Relaxed structures: amorphous La27Te73 oxide

A learned potential made each cell by melting and quenching, and DFT then relaxed it at 0 K.

A cell of the glass, with its volume free (La10O67Te26), relaxed in r2SCAN+rVV10:
103
Lattice="12.0669 0 0 0 12.0669 0 0 0 12.0669" pbc="T T T"
La 3.227 5.033 0.073
O 0.085 10.145 0.247
O 11.676 2.635 0.417
O 2.823 7.418 0.383
O 5.539 9.162 0.522
O 10.7 7.22 0.646
O 10.111 11.957 0.597
O 5.271 6.307 0.69
O 1.17 0.581 0.757
Te 10.486 4.088 0.891
La 6.859 4.194 0.866
O 4.171 11.662 0.969
O 6.977 1.807 1.19
Te 8.702 7.504 1.264
Te 10.604 10.304 1.297
O 1.191 5.064 1.483
Te 1.196 2.187 1.71
O 8.639 5.637 1.728
O 4.541 3.596 1.774
Te 5.08 7.774 1.834
La 2.002 10.688 1.991
O 9.443 2.933 2.349
O 6.879 7.722 2.385
La 5.822 0.181 2.526
O 7.747 10.896 2.711
O 11.56 10.812 2.841
O 1.668 8.416 2.912
O 3.443 5.783 2.954
O 9.423 7.847 2.964
O 2.451 1.021 3.062
O 11.928 1.872 3.069
O 6.261 5.176 3.285
Te 1.534 5.51 3.254
O 4.241 10.342 3.319
Te 4.71 4.184 3.553
O 6.04 2.395 3.754
O 1.812 3.803 3.943
O 10.851 4.643 3.933
Te 10.333 2.869 4.009
La 8.582 5.963 4.188
Te 8.063 10.316 4.464
Te 1.353 8.675 4.725
O 1.566 10.543 4.651
Te 2.912 1.696 4.807
O 5.687 8.623 4.826
O 8.441 3.509 4.861
O 9.119 11.786 4.942
O 6.354 11.163 4.957
La 11.576 11.907 4.986
O 4.194 0.343 5.064
Te 4.518 10.263 5.153
Te 7.082 2.261 5.385
O 3.068 8.357 5.41
O 1.422 1.108 5.709
O 7.308 6.775 6.027
Te 5.475 7.107 5.981
O 9.931 6.31 6.106
O 5.993 3.464 6.259
O 11.262 10.185 6.493
O 11.304 3.725 6.673
Te 11.566 5.648 6.852
O 7.835 9.656 7.04
O 11.217 1.107 7.164
O 5.4 8.07 7.561
O 8.047 2.162 7.744
Te 0.365 2.414 7.745
O 1.442 4.854 7.865
O 4.293 5.181 8.038
La 8.915 7.572 7.972
Te 8.875 0.453 8.104
Te 0.049 9.857 8.117
Te 2.736 6.158 8.223
O 11.452 8.114 8.229
Te 6.46 9.91 8.297
O 10.645 5.594 8.487
La 5.748 3.326 8.652
O 3.911 1.964 8.803
O 7.369 5.438 8.88
O 7.322 11.696 8.929
O 11.542 2.77 9.346
O 11 10.785 9.282
La 9.417 3.765 9.517
O 7.297 8.797 9.514
O 1.495 0.752 9.583
O 9.486 1.159 9.722
O 4.048 8.555 10.05
O 2.501 6.147 10.094
O 9.554 7.48 10.238
Te 3.113 1.307 10.349
Te 6.321 6.314 10.258
O 6.806 2.277 10.614
O 5.388 4.674 10.725
La 11.565 0.503 10.901
Te 11.164 6.914 10.898
Te 2.419 8.363 10.893
O 10.843 5.03 11.095
O 2.642 2.901 11.188
O 7.674 5.933 11.472
Te 4.775 10.605 11.58
Te 7.713 1.014 11.707
O 2.823 10.03 11.843
O 9.097 3.363 11.889
O 6.548 11.585 12.04

A cell of the glass, with its volume free (La10O67Te26), relaxed in r2SCAN+rVV10:
103
Lattice="12.1218 0 0 0 12.1218 0 0 0 12.1218" pbc="T T T"
O 9.351 11.305 0.107
O 7.347 5.673 0.225
O 2.551 3.69 0.251
Te 3.152 5.467 0.29
Te 11.12 0.238 0.437
O 5.029 1.583 0.739
O 9.874 1.717 0.67
O 2.754 8.692 0.714
O 7.113 10.224 0.759
Te 3.659 0.359 0.948
La 11.611 6.098 0.921
Te 8.181 7.263 0.866
Te 5.306 9.579 0.879
O 0.394 1.641 0.968
La 6.232 3.566 1.116
O 4.561 5.245 1.5
O 0.347 8.497 1.46
O 1.849 6.055 1.562
Te 8.636 10.976 1.829
O 11.074 4.019 1.861
O 9.441 6.507 2.021
O 9.344 9.295 2.078
O 8.324 3.394 2.205
O 10.752 11.79 2.304
O 2.64 1.292 2.357
Te 9.992 2.625 2.426
Te 1.398 2.78 2.463
Te 2.072 8.321 2.522
O 6.959 7.387 2.606
O 4.154 7.874 2.595
O 2.088 10.173 2.824
O 5.651 3.219 3.351
Te 5.373 6.711 3.444
O 2.808 3.553 3.741
O 0.428 1.895 3.863
O 11.48 6.512 4.015
La 0.57 11.48 3.976
La 9.451 7.932 4.053
Te 4.326 2.728 4.549
O 8.028 9.955 4.634
O 9.879 3.506 4.935
O 5.505 7.886 4.869
O 11.578 9.482 4.931
O 2.648 11.91 5.094
Te 8.03 3.793 5.177
Te 0.836 6.557 5.159
O 8.248 6.388 5.425
O 4.547 4.153 5.736
O 7.679 2.144 5.97
O 0.788 4.862 5.982
Te 8.082 11.141 6.048
La 11.842 2.705 6.119
O 0.401 0.186 6.386
O 9.561 8.345 6.449
O 2.215 2.271 6.467
O 9.901 11.035 6.469
O 0.033 7.427 6.671
Te 2.271 0.393 6.82
O 2.838 6.945 6.771
Te 11.147 9.257 6.787
O 8.285 4.443 7.024
La 5.084 8.332 6.995
Te 8.55 6.413 7.287
La 2.951 4.352 7.427
O 7.284 9.939 7.463
O 10.454 1.577 7.768
O 6.778 6.875 7.754
O 3.312 9.709 7.846
La 8.122 2.439 8.403
O 5.723 3.238 8.431
O 7.61 0.22 8.517
O 0.415 3.54 8.453
Te 2.208 7.524 8.496
Te 11.38 0.244 8.732
O 1.061 0.858 8.829
O 1.566 5.749 8.946
O 10.729 7.95 8.931
O 3.938 6.94 9.041
Te 11.728 5.081 9.173
O 5.412 9.258 9.341
O 9.456 10.473 9.282
O 3.175 3.052 9.444
Te 7.576 10.623 9.35
O 10.028 3.797 9.503
Te 3.954 10.439 9.554
O 7.974 5.392 9.7
Te 4.945 2.763 10.045
O 8.076 8.442 10.063
La 6.082 6.726 10.184
O 11.09 1.073 10.441
Te 9.947 8.678 10.422
O 2.624 9.351 10.358
La 1.185 2.437 10.744
O 7.682 2.969 10.916
O 5.118 4.408 10.963
Te 8.912 4.404 10.99
O 0.006 4.721 10.98
O 0.723 7.55 11.1
O 2.69 0.712 11.54
O 9.82 6.958 11.534
O 4.742 10.717 11.571
Te 1.161 9.179 11.813
O 5.6 8.022 12.076

A cell of the glass, with its volume free (La10O67Te26), relaxed in r2SCAN+rVV10:
103
Lattice="11.8988 0 0 0 11.8988 0 0 0 11.8988" pbc="T T T"
O 9.552 9.581 0.04
La 5.889 2.453 0.056
O 0.892 3.368 0.116
O 9.266 6.796 0.12
O 3.507 7.065 0.118
O 4.246 0.624 0.308
Te 10.636 8.073 0.396
La 10.498 11.878 0.368
La 7.248 8.713 0.655
Te 2.984 8.867 0.861
La 2.193 1.523 1.143
La 10.574 4.046 1.097
O 4.775 9.353 1.16
O 8.241 3.072 1.299
Te 4.391 5.596 1.344
O 11.35 1.643 1.814
O 2.621 4.992 1.803
O 11.706 10.538 1.96
O 2.568 10.819 1.971
O 6.451 1.286 2.072
O 5.003 3.814 2.138
O 7.21 10.31 2.326
O 6.777 7.304 2.438
O 9.62 8.238 2.43
O 9.015 0.54 2.727
O 11.145 5.912 2.687
La 4.974 11.339 2.659
O 0.818 3.399 2.767
Te 7.959 2.14 2.895
O 3.83 1.58 2.999
Te 1.08 10.722 3.298
O 1.329 0.698 3.371
O 9.943 3.184 3.36
Te 11.511 2.062 3.66
Te 1.629 4.937 3.661
Te 10.723 7.418 3.722
Te 8.297 10.704 3.821
Te 4.617 2.968 3.908
O 4.979 8.56 4.201
Te 6.529 7.416 4.257
O 2.89 3.68 4.437
O 3.563 6.241 4.522
O 6.849 11.71 4.518
O 11.286 11.301 4.697
O 7.615 8.91 4.792
Te 3.111 8.006 4.887
O 3.639 10.962 4.871
O 9.462 6.788 4.95
O 0.297 4.209 5.065
O 7.117 3.859 5.523
O 4.538 1.643 5.602
Te 9.17 4.088 5.939
O 1.331 7.347 5.99
Te 3.286 0.319 6.204
O 8.918 11.492 6.152
O 9.013 2.344 6.547
Te 10.741 11.321 6.499
La 6.955 1.136 6.565
O 3.681 8.269 6.666
O 10.67 9.456 6.735
O 6.382 7.59 6.842
Te 0.658 4.153 6.987
Te 6.233 4.871 7.018
O 0.848 2.341 7.098
La 8.852 7.939 7.055
Te 5.537 9.268 7.129
O 10.672 4.322 7.341
O 8.188 5.196 7.322
O 4.55 11.746 7.522
O 5.872 3.158 7.746
Te 1.025 8.11 7.711
O 11.348 6.973 7.934
O 7.363 9.735 7.979
Te 3.836 2.865 8.612
O 7.239 0.402 8.732
O 3.802 4.734 8.685
O 6.253 5.644 8.936
O 1.999 7.053 8.866
O 4.822 9.044 8.85
O 2.023 11.833 8.986
O 0.426 4.644 9.333
O 8.446 7.397 9.29
Te 0.585 0.955 9.635
Te 7.976 10.781 9.56
Te 10.933 6.102 9.742
La 4.202 6.857 9.706
O 10.936 11.759 9.655
O 4.837 1.895 9.859
Te 8.945 2.06 9.893
O 2.45 2.916 10.075
La 4.177 11.316 10.103
Te 7.646 5.991 10.216
O 11.163 7.936 10.317
O 7.576 3.193 10.412
O 6.567 10.384 10.725
Te 1.67 4.571 10.848
O 8.417 0.581 11.025
O 6.36 7.005 11.139
O 2.872 9.535 11.051
O 10.26 2.54 11.155
O 0.891 0.433 11.458
O 11.82 5.72 11.472
O 4.596 4.66 11.637

A cell of the glass, with its volume free (La10O67Te26), relaxed in r2SCAN+rVV10:
103
Lattice="11.982 0 0 0 11.982 0 0 0 11.982" pbc="T T T"
O 2.547 5.386 0.193
O 1.51 2.295 0.3
O 6.952 6.797 0.392
O 10.726 7.541 0.409
O 1.462 8.149 0.439
O 2.15 10.777 0.391
Te 8.662 9.984 0.668
Te 0.341 6.586 0.786
O 7.619 4.087 0.944
O 4.4 0.781 1.063
Te 6.02 1.897 1.106
O 6.875 10.268 1.111
Te 3.544 4.204 1.261
O 4.926 5.544 1.498
Te 2.064 9.469 1.804
La 0.778 0.642 1.884
Te 9.364 2.757 1.86
O 10.443 4.254 2.045
Te 8.892 6.623 2.046
O 0.361 10.135 2.148
O 9.413 10.822 2.171
O 5.245 2.984 2.416
O 8.497 8.468 2.357
O 6.908 0.99 2.52
O 10.555 1.46 2.74
O 3.465 7.108 3.027
Te 5.395 6.646 3.118
O 2.523 11.423 3.125
O 10.37 6.807 3.255
O 0.969 7.85 3.362
O 2.424 2.084 3.505
O 8.572 3.053 3.53
O 7.805 5.971 3.471
La 10.73 9.171 3.634
La 7.431 11.059 3.635
O 1.899 4.954 3.676
Te 3.918 0.44 3.892
O 4.99 10.527 4.029
O 0.108 0.15 4.184
O 5.124 5.256 4.278
O 0.012 3.095 4.534
La 10.085 4.833 4.539
Te 2.234 7.078 4.486
La 6.392 3.246 4.58
Te 1.848 3.412 4.747
Te 10.566 1.091 4.815
O 9.544 11.439 4.827
O 5.231 7.775 5.014
O 2.815 8.979 5.041
O 6.792 0.95 5.414
O 9.361 8.608 5.637
Te 4.647 9.451 5.613
O 3.584 0.37 5.696
O 11.87 9.773 5.653
O 6.936 9.683 5.761
O 7.976 4.281 6.026
O 11.736 5.812 6
Te 1.042 11.238 5.952
O 4.529 3.615 6.274
Te 7.727 7.986 6.365
O 11.572 0.375 6.616
O 10.37 3.665 6.727
Te 6.529 0.436 7.219
Te 4.81 5.24 7.158
O 3.093 5.975 7.284
La 9.967 10.465 7.254
Te 0.081 4.694 7.476
O 8.311 0.147 7.696
Te 8.823 4.274 7.748
O 9.003 6.144 7.711
O 5.794 8.197 7.833
Te 0.987 8.286 7.777
O 1.197 10.474 7.794
O 6.198 2.065 8.047
O 8.291 8.806 8.065
O 11.241 8.65 8.437
O 0.602 6.355 8.451
O 4.648 4.561 8.935
O 10.766 4.638 8.926
Te 6.495 9.482 8.978
O 1.858 8.464 9.428
La 4.313 2.355 9.575
O 10.551 11.061 9.584
O 0.372 1.322 9.8
O 2.087 3.551 9.763
La 10.315 6.84 9.835
La 2.697 6.053 9.903
O 4.894 9.461 10.175
La 1.059 10.903 10.183
O 3.105 0.163 10.315
O 7.163 8.433 10.479
O 5.65 0.565 10.616
O 4.85 6.765 10.638
Te 10.073 0.531 10.657
O 8.657 5.418 10.68
Te 0.618 2.927 10.764
O 0.35 6.031 10.981
Te 7.008 5.075 11.455
Te 4.416 11.459 11.521
Te 5.569 8.121 11.638
O 8.6 11.711 11.567
O 4.506 3.38 11.796
O 11.344 0.055 11.952
